Relaxed point defects in Zn2GeTe4 (I-4)

Each is one defect in a periodic cell, named by the atoms that it adds and removes. Nearby atoms may have rearranged, and its site needn't be the most stable one. Unless it was free, the lattice is the bulk crystal's, which may come from another functional.

One Ge vacancy (Ge7Te32Zn16, charge -4), loosely relaxed in r2SCAN+rVV10:
55
Lattice="-11.8182 0 0 0 -11.8182 0 -5.9091 -5.9091 11.8665" pbc="T T T"
Ge -8.898 -8.911 0.015
Zn -11.821 -5.918 0.011
Ge -8.877 -2.963 0.025
Ge -2.948 -2.928 0.012
Zn -11.847 -11.803 0.066
Te -4.268 -10.456 1.597
Te -7.493 -7.328 1.577
Te -1.6 -7.326 1.584
Te -10.206 -4.557 1.613
Te -4.32 -4.547 1.579
Te -7.502 -1.375 1.593
Te -10.193 -10.477 1.679
Te -1.623 -1.384 1.676
Zn -5.887 -8.909 2.977
Zn -5.902 -2.94 2.979
Zn -11.902 -8.935 3.054
Zn -11.726 -2.922 3.051
Te -7.496 -10.46 4.347
Te -10.266 -7.219 4.319
Te -13.414 -4.554 4.345
Te -4.335 -13.153 4.354
Te -10.413 -13.066 4.428
Te -4.312 -7.323 4.367
Te -7.485 -4.504 4.37
Te -13.167 -10.613 4.476
Zn -8.943 -14.625 5.829
Zn -14.683 -9.053 5.82
Ge -5.925 -11.814 5.936
Ge -11.848 -5.917 5.926
Ge -5.879 -5.896 5.895
Zn -8.916 -8.86 6.019
Zn -14.644 -14.713 6.065
Te -13.086 -13.237 7.426
Te -10.497 -10.268 7.403
Te -7.258 -13.383 7.538
Te -4.582 -10.255 7.532
Te -13.146 -7.536 7.526
Te -7.202 -7.46 7.513
Te -10.502 -4.327 7.507
Te -4.547 -4.338 7.512
Zn -14.773 -11.953 8.811
Zn -8.908 -11.663 8.773
Zn -8.897 -5.931 8.84
Zn -14.744 -5.926 8.852
Te -10.471 -13.375 10.143
Te -13.286 -10.221 10.234
Te -13.209 -16.108 10.259
Te -7.358 -16.142 10.285
Te -16.371 -13.448 10.287
Te -7.291 -10.212 10.302
Te -16.341 -7.474 10.302
Te -10.451 -7.524 10.252
Ge -8.938 -14.72 11.828
Zn -11.836 -11.818 11.799
Zn -11.809 -5.904 11.848

One Ge vacancy (Ge7Te32Zn16, charge -2, atomic moments summing to 1.2 μB), relaxed in r2SCAN+rVV10:
55
Lattice="-11.8182 0 0 0 -11.8182 0 -5.9091 -5.9091 11.8665" pbc="T T T"
Zn -11.831 -11.802 0.033
Zn -5.93 -11.824 0.026
Ge -8.889 -8.862 0.011
Ge -2.952 -2.936 0.012
Te -4.258 -10.464 1.611
Te -10.227 -10.417 1.64
Te -7.499 -7.307 1.595
Te -1.629 -7.3 1.555
Te -10.207 -4.568 1.568
Te -4.299 -4.527 1.599
Te -7.574 -1.39 1.622
Te -1.574 -1.419 1.645
Zn -11.917 -8.872 3.033
Zn -5.906 -8.914 2.968
Zn -5.883 -2.914 2.971
Zn -11.709 -2.967 3.05
Te -4.31 -13.11 4.345
Te -7.515 -10.491 4.338
Te -4.336 -7.298 4.345
Te -10.26 -7.187 4.311
Te -13.4 -4.585 4.32
Te -7.443 -4.536 4.343
Te -10.453 -13.163 4.593
Te -13.02 -10.488 4.696
Zn -8.881 -14.745 5.882
Ge -5.922 -11.812 5.939
Zn -14.703 -8.943 5.873
Ge -11.837 -5.906 5.94
Ge -5.894 -5.922 5.917
Zn -14.673 -14.734 5.973
Zn -8.933 -8.861 5.95
Te -13.028 -13.403 7.434
Te -10.618 -10.2 7.375
Te -7.252 -13.385 7.547
Te -4.563 -10.255 7.525
Te -7.233 -7.503 7.514
Te -10.472 -4.352 7.529
Te -4.568 -4.32 7.492
Te -13.159 -7.467 7.568
Zn -14.705 -11.926 8.739
Zn -8.981 -11.714 8.7
Zn -8.883 -5.951 8.867
Zn -14.784 -5.884 8.88
Te -16.323 -13.423 10.239
Te -10.453 -13.391 10.194
Te -13.255 -10.225 10.232
Te -7.361 -10.21 10.238
Te -13.219 -16.113 10.295
Te -7.339 -16.136 10.269
Te -16.351 -7.49 10.278
Te -10.458 -7.531 10.274
Ge -8.917 -14.752 11.832
Zn -11.823 -11.809 11.826
Zn -5.934 -11.817 11.813
Ge -14.792 -8.881 11.858

One Ge vacancy (Ge7Te32Zn16), relaxed in r2SCAN+rVV10:
55
Lattice="-11.8182 0 0 0 -11.8182 0 -5.9091 -5.9091 11.8665" pbc="T T T"
Zn -11.806 -11.812 0.017
Ge -8.867 -8.832 0.024
Zn -5.891 -5.911 0.003
Ge -2.945 -2.958 0.02
Te -1.572 -7.333 1.534
Te -10.212 -10.423 1.63
Te -4.26 -10.449 1.587
Te -7.519 -7.277 1.624
Te -10.235 -4.512 1.564
Te -4.257 -4.547 1.631
Te -7.564 -1.402 1.565
Te -1.581 -1.394 1.629
Zn -5.973 -8.954 2.947
Zn -5.853 -2.895 2.933
Zn -11.788 -8.815 3.058
Zn -11.862 -3.015 3.072
Te -4.289 -13.078 4.318
Te -7.579 -10.552 4.329
Te -4.371 -7.336 4.311
Te -10.218 -7.074 4.299
Te -13.455 -4.727 4.288
Te -7.459 -4.474 4.323
Te -10.873 -13.31 5.03
Te -12.745 -10.331 5.024
Zn -2.947 -3.025 5.843
Ge -5.929 -11.824 5.917
Zn -8.869 -8.768 5.863
Ge -5.91 -5.907 5.886
Zn -14.701 -8.818 5.968
Ge -11.841 -5.91 5.986
Zn -8.927 -3.015 5.994
Te -12.874 -13.664 7.234
Te -10.757 -9.955 7.274
Te -7.321 -13.34 7.537
Te -4.492 -10.324 7.504
Te -7.15 -7.564 7.487
Te -4.645 -4.258 7.472
Te -10.405 -4.487 7.642
Te -13.24 -7.352 7.655
Zn -14.539 -11.925 8.639
Zn -9.079 -11.69 8.618
Zn -8.759 -6.055 8.911
Zn -14.867 -5.76 8.925
Te -16.205 -13.384 10.176
Te -10.443 -13.375 10.216
Te -13.19 -10.241 10.23
Te -7.403 -10.204 10.174
Te -16.359 -7.489 10.243
Te -13.215 -16.065 10.293
Te -7.291 -16.136 10.254
Te -10.426 -7.548 10.278
Ge -8.88 -14.768 11.811
Zn -5.91 -11.803 11.753
Ge -14.793 -8.881 11.81
Zn -11.83 -5.905 11.859

One Ge vacancy (Ge7Te32Zn16, charge -3, atomic moments summing to 0.6 μB), relaxed in r2SCAN+rVV10:
55
Lattice="-11.8182 0 0 0 -11.8182 0 -5.9091 -5.9091 11.8665" pbc="T T T"
Zn -0.029 -11.805 0.047
Ge -8.909 -8.898 0.029
Ge -8.891 -2.947 0.043
Te -4.255 -10.466 1.586
Te -7.501 -7.323 1.594
Te -1.611 -7.335 1.591
Te -10.234 -4.581 1.572
Te -4.308 -4.553 1.572
Te -7.492 -1.373 1.609
Te -1.603 -1.441 1.629
Te -10.201 -10.482 1.676
Zn -11.892 -8.925 3.05
Zn -5.882 -8.915 2.962
Zn -5.844 -2.914 2.98
Zn -11.734 -2.968 3.05
Te -7.482 -10.469 4.343
Te -10.259 -7.174 4.298
Te -7.433 -4.51 4.344
Te -10.335 -13.143 4.375
Te -4.273 -13.11 4.374
Te -4.3 -7.33 4.357
Te -13.422 -4.547 4.37
Te -12.955 -10.537 4.743
Zn -8.91 -14.682 5.825
Ge -5.907 -11.808 5.944
Zn -14.674 -8.989 5.881
Zn -8.897 -8.83 5.94
Ge -11.84 -5.898 5.935
Ge -5.869 -5.915 5.891
Zn -14.618 -14.7 6.094
Te -10.595 -10.16 7.346
Te -7.277 -13.375 7.529
Te -13.048 -13.245 7.494
Te -4.572 -10.253 7.543
Te -7.21 -7.476 7.51
Te -10.483 -4.321 7.504
Te -4.577 -4.32 7.504
Te -13.166 -7.46 7.569
Zn -9.018 -11.719 8.68
Zn -14.775 -11.952 8.832
Zn -8.894 -5.935 8.836
Zn -14.797 -5.882 8.887
Te -10.534 -13.408 10.126
Te -7.375 -10.252 10.239
Te -10.456 -7.545 10.228
Te -13.228 -16.117 10.29
Te -7.367 -16.148 10.28
Te -16.382 -13.469 10.271
Te -13.313 -10.22 10.265
Te -16.359 -7.493 10.297
Ge -8.948 -14.716 11.815
Zn -11.851 -11.822 11.805
Zn -5.953 -11.846 11.835
Zn -11.817 -5.929 11.846
Ge -8.876 -8.861 11.853

One Ge vacancy (Ge7Te32Zn16, charge -1, atomic moments summing to 0.6 μB), relaxed in r2SCAN+rVV10:
55
Lattice="-11.8182 0 0 0 -11.8182 0 -5.9091 -5.9091 11.8665" pbc="T T T"
Zn -0.037 -11.79 0.004
Ge -8.916 -8.861 0.044
Zn -5.97 -0.026 0.009
Te -10.262 -4.604 1.504
Te -4.274 -10.486 1.575
Te -1.626 -7.364 1.606
Te -7.524 -7.302 1.623
Te -4.287 -4.547 1.563
Te -7.569 -1.417 1.636
Te -1.593 -1.444 1.586
Te -10.231 -10.462 1.652
Zn -5.879 -8.904 2.941
Zn -11.735 -2.997 2.982
Zn -5.807 -2.9 2.958
Zn -11.832 -8.884 3.098
Te -7.499 -10.457 4.335
Te -10.248 -7.09 4.28
Te -7.358 -4.562 4.3
Te -13.418 -4.535 4.336
Te -10.323 -13.234 4.433
Te -4.258 -13.058 4.356
Te -4.258 -7.348 4.351
Te -12.677 -10.481 5.057
Zn -8.829 -2.986 5.835
Ge -5.907 -11.783 5.933
Zn -8.873 -8.746 5.866
Ge -5.837 -5.948 5.903
Ge -11.841 -5.845 5.939
Zn -14.659 -14.701 6.023
Zn -14.626 -8.92 5.985
Te -10.726 -10.013 7.249
Te -13.026 -13.374 7.506
Te -7.299 -13.353 7.509
Te -4.547 -10.252 7.538
Te -7.22 -7.496 7.518
Te -10.451 -4.31 7.508
Te -4.613 -4.277 7.48
Te -13.188 -7.338 7.62
Zn -9.135 -11.774 8.592
Zn -14.745 -11.942 8.799
Zn -8.89 -5.935 8.851
Zn -14.88 -5.815 8.923
Te -7.466 -10.274 10.146
Te -16.362 -13.462 10.247
Te -10.553 -13.416 10.174
Te -13.299 -10.22 10.249
Te -10.484 -7.534 10.232
Te -13.263 -16.115 10.319
Te -7.362 -16.122 10.258
Te -16.397 -7.505 10.266
Ge -8.946 -14.742 11.819
Zn -6.012 -11.855 11.775
Zn -11.871 -11.806 11.832
Ge -8.886 -8.866 11.823
Ge -14.83 -8.872 11.862

One Ge vacancy (Ge7Te32Zn16, charge +2), loosely relaxed in r2SCAN+rVV10:
55
Lattice="-11.8182 0 0 0 -11.8182 0 -5.9091 -5.9091 11.8665" pbc="T T T"
Ge -8.86 -8.857 0.006
Ge -2.957 -8.836 0.02
Zn -5.919 -0.013 -0.001
Te -10.189 -10.457 1.597
Te -4.26 -10.447 1.62
Te -7.512 -7.305 1.59
Te -1.617 -7.254 1.596
Te -10.097 -4.574 1.612
Te -4.268 -4.53 1.593
Te -7.549 -1.362 1.615
Te -1.653 -1.336 1.554
Zn -12.096 -3.277 2.516
Zn -11.816 -8.852 2.893
Zn -5.896 -2.943 2.922
Zn -5.981 -8.937 2.976
Te -13.449 -10.459 4.24
Te -4.368 -13.146 4.348
Te -10.263 -7.266 4.326
Te -4.359 -7.287 4.276
Te -7.433 -4.602 4.303
Te -7.591 -10.532 4.369
Te -13.397 -4.506 4.387
Te -11.592 -11.952 5.758
Ge -5.925 -11.797 5.931
Zn -2.961 -8.84 5.914
Ge -11.799 -5.91 5.909
Ge -5.858 -5.943 5.915
Zn -2.988 -14.722 5.974
Zn -8.845 -8.825 5.972
Zn -8.449 -3.315 6.271
Te -4.572 -10.217 7.508
Te -13.149 -7.469 7.508
Te -10.491 -4.296 7.521
Te -4.584 -4.338 7.531
Te -13.162 -13.399 7.641
Te -7.21 -13.32 7.622
Te -7.206 -7.468 7.552
Te -10.515 -10.122 7.657
Zn -14.809 -11.762 8.935
Zn -14.78 -5.912 8.882
Zn -8.838 -5.879 8.889
Zn -8.891 -11.779 8.953
Te -13.221 -16.095 10.249
Te -16.345 -7.523 10.243
Te -10.434 -7.514 10.205
Te -7.308 -16.079 10.282
Te -16.333 -13.439 10.262
Te -10.433 -13.427 10.276
Te -13.216 -10.179 10.286
Te -7.283 -10.182 10.28
Ge -8.894 -8.857 11.831
Zn -17.701 -5.894 11.825
Zn -17.699 -11.824 11.861
Zn -11.813 -11.812 11.86
Ge -14.772 -8.823 11.857

One Ge vacancy (Ge7Te32Zn16, charge +1, atomic moments summing to 0.6 μB), loosely relaxed in r2SCAN+rVV10:
55
Lattice="-11.8182 0 0 0 -11.8182 0 -5.9091 -5.9091 11.8665" pbc="T T T"
Ge -8.86 -8.877 0.016
Ge -2.969 -8.836 0.008
Zn -11.787 -5.915 0.003
Zn -5.936 -0.026 0.022
Te -10.209 -10.446 1.628
Te -4.291 -10.441 1.594
Te -7.493 -7.317 1.583
Te -1.639 -7.239 1.581
Te -10.088 -4.565 1.61
Te -4.278 -4.519 1.598
Te -7.583 -1.367 1.627
Te -1.632 -1.341 1.577
Zn -12.066 -3.264 2.549
Zn -11.837 -8.818 2.902
Zn -5.909 -2.929 2.922
Zn -5.967 -8.933 2.989
Te -13.529 -10.391 4.144
Te -4.367 -13.142 4.333
Te -4.358 -7.288 4.295
Te -10.251 -7.247 4.317
Te -7.428 -4.59 4.314
Te -7.581 -10.542 4.35
Te -13.398 -4.538 4.367
Te -11.718 -11.873 5.784
Zn -2.989 -14.738 5.942
Ge -5.915 -11.792 5.929
Zn -14.759 -8.852 5.909
Zn -8.819 -8.821 5.944
Ge -11.799 -5.919 5.914
Ge -5.857 -5.942 5.928
Zn -8.453 -3.314 6.284
Te -4.565 -10.22 7.516
Te -13.14 -7.483 7.524
Te -7.222 -7.466 7.547
Te -10.499 -4.296 7.528
Te -4.562 -4.336 7.52
Te -13.217 -13.496 7.636
Te -7.173 -13.337 7.623
Te -10.366 -10.09 7.664
Zn -14.8 -11.809 8.904
Zn -8.844 -11.78 8.95
Zn -14.775 -5.915 8.876
Zn -8.858 -5.891 8.9
Te -16.349 -7.518 10.242
Te -10.459 -7.492 10.244
Te -13.225 -16.134 10.281
Te -7.311 -16.093 10.283
Te -16.334 -13.437 10.288
Te -10.43 -13.416 10.252
Te -13.213 -10.196 10.252
Te -7.257 -10.172 10.302
Zn -17.695 -17.712 11.842
Ge -14.761 -8.833 11.836
Ge -8.89 -8.847 11.834
Zn -11.806 -11.808 11.85

One Ge vacancy (Ge7Te32Zn16, charge +2), relaxed in HSE06:
55
Lattice="-11.8182 0 0 0 -11.8182 0 -5.9091 -5.9091 11.8665" pbc="T T T"
Ge -2.964 -8.839 0.018
Zn -5.907 -5.902 0.002
Te -1.667 -1.35 1.541
Te -10.172 -10.434 1.585
Te -4.24 -10.445 1.62
Te -7.533 -7.317 1.588
Te -1.643 -7.263 1.592
Te -10.085 -4.569 1.596
Te -4.252 -4.523 1.597
Te -7.563 -1.366 1.603
Zn -12.086 -3.277 2.523
Zn -11.815 -8.845 2.893
Zn -5.898 -2.939 2.924
Zn -5.979 -8.94 2.974
Te -13.44 -10.483 4.254
Te -4.36 -7.267 4.279
Te -10.263 -7.24 4.331
Te -7.419 -4.636 4.301
Te -4.373 -13.122 4.355
Te -7.585 -10.551 4.369
Te -13.399 -4.536 4.384
Te -11.639 -11.898 5.82
Ge -5.931 -11.798 5.931
Zn -2.962 -8.832 5.921
Ge -5.858 -5.95 5.917
Ge -11.799 -5.904 5.907
Zn -2.989 -14.728 5.966
Zn -8.843 -8.825 5.966
Zn -8.433 -3.332 6.27
Te -4.594 -10.228 7.502
Te -13.128 -7.456 7.508
Te -10.501 -4.308 7.512
Te -4.603 -4.343 7.521
Te -13.135 -13.389 7.628
Te -7.188 -13.321 7.622
Te -7.198 -7.463 7.551
Te -10.541 -10.117 7.657
Zn -14.804 -11.754 8.934
Zn -14.783 -5.908 8.885
Zn -8.84 -5.878 8.903
Zn -8.889 -11.778 8.957
Te -10.432 -7.55 10.201
Te -13.221 -16.078 10.255
Te -7.311 -16.054 10.288
Te -16.326 -13.461 10.251
Te -10.434 -13.443 10.28
Te -13.21 -10.156 10.29
Te -7.287 -10.16 10.284
Te -16.342 -7.544 10.252
Ge -8.899 -8.863 11.83
Zn -17.7 -5.887 11.824
Ge -14.767 -14.763 11.86
Zn -17.702 -11.836 11.85
Ge -14.769 -8.826 11.857
Zn -11.822 -5.924 11.86

One Ge vacancy (Ge7Te32Zn16, charge +1, atomic moments summing to 0.6 μB), relaxed in HSE06:
55
Lattice="-11.8182 0 0 0 -11.8182 0 -5.9091 -5.9091 11.8665" pbc="T T T"
Ge -8.865 -8.867 0.004
Zn -11.796 -5.917 0.009
Zn -5.931 -0.012 0.024
Te -10.185 -10.418 1.615
Te -4.263 -10.432 1.594
Te -7.517 -7.322 1.577
Te -1.672 -7.246 1.578
Te -10.073 -4.564 1.605
Te -4.264 -4.516 1.599
Te -7.591 -1.378 1.608
Te -1.654 -1.348 1.567
Zn -12.066 -3.269 2.554
Zn -11.84 -8.81 2.9
Zn -5.912 -2.93 2.928
Zn -5.961 -8.932 2.98
Te -13.514 -10.42 4.143
Te -4.371 -13.123 4.334
Te -7.56 -10.559 4.344
Te -4.37 -7.256 4.3
Te -10.252 -7.227 4.32
Te -7.422 -4.622 4.319
Te -13.399 -4.573 4.368
Zn -2.993 -14.746 5.937
Te -11.797 -11.807 5.878
Ge -5.913 -11.794 5.924
Zn -2.936 -8.854 5.893
Zn -8.819 -8.834 5.941
Ge -11.793 -5.915 5.911
Ge -5.867 -5.946 5.936
Zn -8.446 -3.315 6.286
Te -4.574 -10.236 7.503
Te -13.105 -7.485 7.51
Te -7.21 -7.464 7.545
Te -4.58 -4.354 7.511
Te -10.512 -4.306 7.52
Te -13.206 -13.514 7.627
Te -7.144 -13.332 7.624
Te -10.372 -10.07 7.672
Zn -14.792 -11.825 8.892
Zn -8.834 -11.761 8.945
Zn -14.765 -5.925 8.87
Zn -8.862 -5.892 8.906
Te -10.419 -13.426 10.248
Te -13.214 -10.18 10.249
Te -13.231 -16.113 10.286
Te -7.316 -16.07 10.283
Te -16.342 -13.454 10.29
Te -7.256 -10.142 10.318
Te -16.34 -7.537 10.255
Te -10.452 -7.518 10.257
Zn -17.695 -17.701 11.843
Zn -11.808 -11.809 11.846
Ge -8.894 -8.851 11.845
Ge -14.759 -8.845 11.836
Ge -8.882 -14.746 11.865

One Ge vacancy (Ge7Te32Zn16), relaxed in HSE06:
55
Lattice="-11.8182 0 0 0 -11.8182 0 -5.9091 -5.9091 11.8665" pbc="T T T"
Zn -11.809 -11.809 0.019
Ge -8.864 -8.832 0.014
Zn -5.896 -5.908 0.01
Ge -2.957 -2.967 0.014
Te -1.581 -7.33 1.527
Te -10.199 -10.395 1.62
Te -4.252 -10.441 1.574
Te -7.548 -7.285 1.619
Te -10.219 -4.511 1.556
Te -4.24 -4.542 1.634
Te -7.575 -1.414 1.557
Te -1.595 -1.425 1.611
Zn -5.969 -8.946 2.941
Zn -5.854 -2.897 2.941
Zn -11.778 -8.799 3.069
Zn -11.859 -3.026 3.076
Te -4.298 -13.059 4.322
Te -7.558 -10.565 4.326
Te -4.375 -7.312 4.323
Te -10.22 -7.045 4.305
Te -13.449 -4.756 4.286
Te -7.456 -4.503 4.333
Te -10.935 -13.312 5.086
Te -12.679 -10.331 5.088
Zn -8.863 -8.764 5.846
Zn -2.941 -3.028 5.831
Ge -5.93 -11.826 5.912
Ge -5.908 -5.906 5.889
Zn -14.696 -8.812 5.976
Ge -11.841 -5.907 5.982
Zn -8.937 -3.025 5.999
Te -12.826 -13.695 7.219
Te -10.801 -9.921 7.239
Te -7.317 -13.329 7.524
Te -4.5 -10.339 7.491
Te -7.13 -7.559 7.481
Te -4.66 -4.256 7.462
Te -10.42 -4.508 7.642
Te -13.225 -7.336 7.652
Zn -14.515 -11.914 8.636
Zn -9.106 -11.703 8.615
Zn -8.753 -6.064 8.923
Zn -14.875 -5.757 8.924
Te -16.191 -13.396 10.173
Te -10.45 -13.406 10.23
Te -13.184 -10.212 10.238
Te -7.426 -10.183 10.167
Te -7.297 -16.11 10.261
Te -13.22 -16.05 10.294
Te -10.428 -7.57 10.283
Te -16.358 -7.51 10.251
Zn -5.91 -11.795 11.74
Ge -8.878 -14.765 11.816
Ge -14.794 -8.883 11.811
Zn -11.831 -5.907 11.853

One Ge vacancy (Ge7Te32Zn16, charge -1, atomic moments summing to 0.6 μB), relaxed in HSE06:
55
Lattice="-11.8182 0 0 0 -11.8182 0 -5.9091 -5.9091 11.8665" pbc="T T T"
Zn -0.034 -11.796 0.008
Ge -8.915 -8.859 0.044
Zn -5.972 -0.026 0.015
Te -10.239 -4.598 1.492
Te -4.264 -10.467 1.569
Te -1.636 -7.363 1.599
Te -7.542 -7.305 1.615
Te -4.273 -4.529 1.567
Te -1.605 -1.472 1.566
Te -7.598 -1.426 1.629
Te -10.224 -10.442 1.652
Zn -5.889 -8.904 2.948
Zn -11.727 -3.003 2.987
Zn -5.816 -2.894 2.965
Zn -11.818 -8.862 3.117
Te -7.501 -10.488 4.328
Te -10.248 -7.051 4.288
Te -13.411 -4.563 4.33
Te -7.36 -4.587 4.303
Te -4.277 -13.044 4.363
Te -4.275 -7.328 4.368
Te -10.384 -13.217 4.499
Te -12.628 -10.484 5.107
Zn -8.874 -8.748 5.847
Zn -8.83 -2.988 5.834
Ge -5.912 -11.78 5.926
Ge -5.853 -5.951 5.908
Ge -11.842 -5.841 5.942
Zn -14.663 -14.708 6.012
Zn -14.615 -8.908 5.999
Te -10.773 -9.991 7.217
Te -13.001 -13.39 7.474
Te -7.287 -13.336 7.501
Te -4.549 -10.272 7.527
Te -7.204 -7.507 7.51
Te -10.459 -4.319 7.509
Te -4.637 -4.289 7.471
Te -13.16 -7.326 7.624
Zn -9.161 -11.789 8.579
Zn -14.717 -11.956 8.778
Zn -8.887 -5.945 8.848
Zn -14.874 -5.806 8.921
Te -7.486 -10.251 10.138
Te -10.538 -13.455 10.196
Te -13.283 -10.203 10.246
Te -10.484 -7.547 10.239
Te -13.265 -16.093 10.332
Te -7.364 -16.106 10.262
Te -16.349 -13.475 10.255
Te -16.383 -7.52 10.27
Ge -8.931 -14.745 11.824
Zn -11.858 -11.804 11.834
Zn -6.014 -11.845 11.766
Ge -14.82 -8.876 11.849
Ge -8.898 -8.869 11.814

One Ge vacancy (Ge7Te32Zn16, charge -2, atomic moments summing to 1.2 μB), relaxed in HSE06:
55
Lattice="-11.8182 0 0 0 -11.8182 0 -5.9091 -5.9091 11.8665" pbc="T T T"
Zn -11.825 -11.804 0.028
Zn -5.931 -11.82 0.027
Ge -8.886 -8.866 0.006
Ge -2.953 -2.945 0.007
Te -1.635 -7.294 1.544
Te -4.241 -10.453 1.601
Te -10.221 -10.393 1.635
Te -7.514 -7.319 1.58
Te -10.191 -4.566 1.569
Te -4.289 -4.513 1.598
Te -7.586 -1.41 1.605
Te -1.59 -1.432 1.624
Zn -11.931 -8.87 3.049
Zn -5.91 -8.917 2.967
Zn -5.88 -2.907 2.984
Zn -11.708 -2.962 3.054
Te -7.511 -10.511 4.344
Te -10.277 -7.168 4.319
Te -13.385 -4.607 4.32
Te -7.439 -4.56 4.34
Te -4.311 -13.084 4.355
Te -4.355 -7.273 4.354
Te -10.517 -13.149 4.655
Te -12.986 -10.497 4.742
Ge -5.925 -11.815 5.934
Zn -14.699 -8.935 5.868
Zn -8.937 -8.861 5.949
Ge -11.839 -5.907 5.946
Ge -5.903 -5.919 5.917
Zn -8.884 -2.927 5.879
Zn -14.678 -14.743 5.967
Te -13.008 -13.4 7.401
Te -10.637 -10.214 7.355
Te -7.248 -13.364 7.543
Te -4.564 -10.279 7.51
Te -7.211 -7.502 7.51
Te -10.484 -4.36 7.527
Te -4.594 -4.331 7.488
Te -13.144 -7.465 7.565
Zn -14.686 -11.934 8.733
Zn -8.991 -11.706 8.703
Zn -8.88 -5.956 8.867
Zn -14.779 -5.875 8.878
Te -16.317 -13.447 10.246
Te -10.446 -13.427 10.203
Te -13.248 -10.195 10.236
Te -7.358 -10.184 10.24
Te -13.216 -16.087 10.298
Te -7.344 -16.115 10.277
Te -16.34 -7.51 10.275
Te -10.454 -7.547 10.29
Ge -8.909 -14.749 11.836
Zn -11.818 -11.809 11.82
Zn -5.927 -11.811 11.806
Ge -14.796 -8.889 11.853

One Ge vacancy (Ge7Te32Zn16, charge -4), relaxed in HSE06:
55
Lattice="-11.8182 0 0 0 -11.8182 0 -5.9091 -5.9091 11.8665" pbc="T T T"
Ge -8.901 -8.909 0.01
Zn -11.823 -5.907 0.012
Ge -8.865 -2.964 0.022
Ge -2.948 -2.929 0.006
Zn -11.838 -11.809 0.063
Te -4.244 -10.444 1.594
Te -7.508 -7.339 1.557
Te -1.63 -7.304 1.572
Te -10.172 -4.557 1.6
Te -4.301 -4.518 1.576
Te -7.526 -1.378 1.59
Te -10.182 -10.45 1.67
Te -1.629 -1.416 1.655
Zn -5.883 -8.906 2.98
Zn -5.908 -2.929 2.991
Zn -11.941 -8.935 3.064
Zn -11.697 -2.923 3.074
Te -7.485 -10.481 4.344
Te -10.284 -7.211 4.328
Te -10.416 -13.052 4.437
Te -4.34 -13.129 4.357
Te -4.336 -7.281 4.378
Te -13.394 -4.573 4.353
Te -7.466 -4.547 4.371
Te -13.181 -10.609 4.481
Zn -8.955 -14.629 5.8
Zn -14.675 -9.048 5.804
Ge -5.923 -11.817 5.932
Ge -11.842 -5.919 5.931
Ge -5.892 -5.903 5.915
Zn -8.945 -8.893 6.023
Zn -14.629 -14.696 6.065
Te -13.07 -13.245 7.434
Te -10.531 -10.276 7.419
Te -7.251 -13.376 7.52
Te -4.592 -10.265 7.513
Te -13.126 -7.523 7.525
Te -7.197 -7.468 7.508
Te -10.52 -4.331 7.498
Te -4.567 -4.347 7.5
Zn -14.776 -11.977 8.79
Zn -8.911 -11.65 8.762
Zn -14.74 -5.918 8.846
Zn -8.906 -5.935 8.826
Te -10.432 -13.407 10.178
Te -13.298 -10.208 10.233
Te -13.214 -16.096 10.277
Te -7.366 -16.13 10.29
Te -16.383 -13.47 10.304
Te -7.287 -10.176 10.307
Te -16.322 -7.497 10.306
Te -10.446 -7.538 10.269
Ge -8.918 -14.728 11.841
Zn -11.827 -11.809 11.794
Zn -11.807 -17.719 11.862

One Ge vacancy (Ge7Te32Zn16, charge -3, atomic moments summing to 0.6 μB), relaxed in HSE06:
55
Lattice="-11.8182 0 0 0 -11.8182 0 -5.9091 -5.9091 11.8665" pbc="T T T"
Zn -0.029 -11.802 0.045
Ge -8.912 -8.902 0.024
Ge -8.884 -2.959 0.035
Te -4.25 -10.453 1.573
Te -7.517 -7.338 1.578
Te -1.622 -7.329 1.57
Te -10.204 -4.575 1.574
Te -4.296 -4.53 1.572
Te -1.608 -1.468 1.615
Te -7.52 -1.387 1.601
Te -10.193 -10.462 1.67
Zn -5.885 -8.913 2.967
Zn -5.85 -2.906 2.991
Zn -11.911 -8.926 3.061
Zn -11.709 -2.962 3.071
Te -7.483 -10.493 4.338
Te -10.284 -7.159 4.311
Te -7.422 -4.543 4.346
Te -10.327 -13.107 4.374
Te -4.284 -13.09 4.389
Te -4.318 -7.298 4.368
Te -13.412 -4.568 4.366
Te -12.915 -10.55 4.786
Zn -8.918 -14.679 5.808
Ge -5.917 -11.807 5.939
Zn -14.667 -8.986 5.871
Zn -8.911 -8.844 5.935
Ge -11.846 -5.893 5.94
Ge -5.878 -5.916 5.9
Zn -14.604 -14.693 6.094
Te -10.625 -10.178 7.329
Te -7.269 -13.365 7.522
Te -13.045 -13.225 7.489
Te -4.576 -10.274 7.526
Te -7.206 -7.477 7.5
Te -10.497 -4.327 7.499
Te -4.594 -4.329 7.489
Te -13.147 -7.457 7.566
Zn -9.027 -11.717 8.674
Zn -14.777 -11.964 8.84
Zn -8.896 -5.933 8.835
Zn -14.792 -5.875 8.885
Te -10.506 -13.439 10.159
Te -7.381 -10.23 10.239
Te -10.456 -7.566 10.23
Te -13.228 -16.102 10.307
Te -7.365 -16.119 10.28
Te -16.396 -13.502 10.289
Te -13.303 -10.196 10.26
Te -16.342 -7.507 10.309
Ge -8.933 -14.725 11.821
Zn -11.847 -11.815 11.804
Zn -5.942 -11.829 11.833
Ge -8.881 -8.863 11.843
Zn -11.824 -5.938 11.85
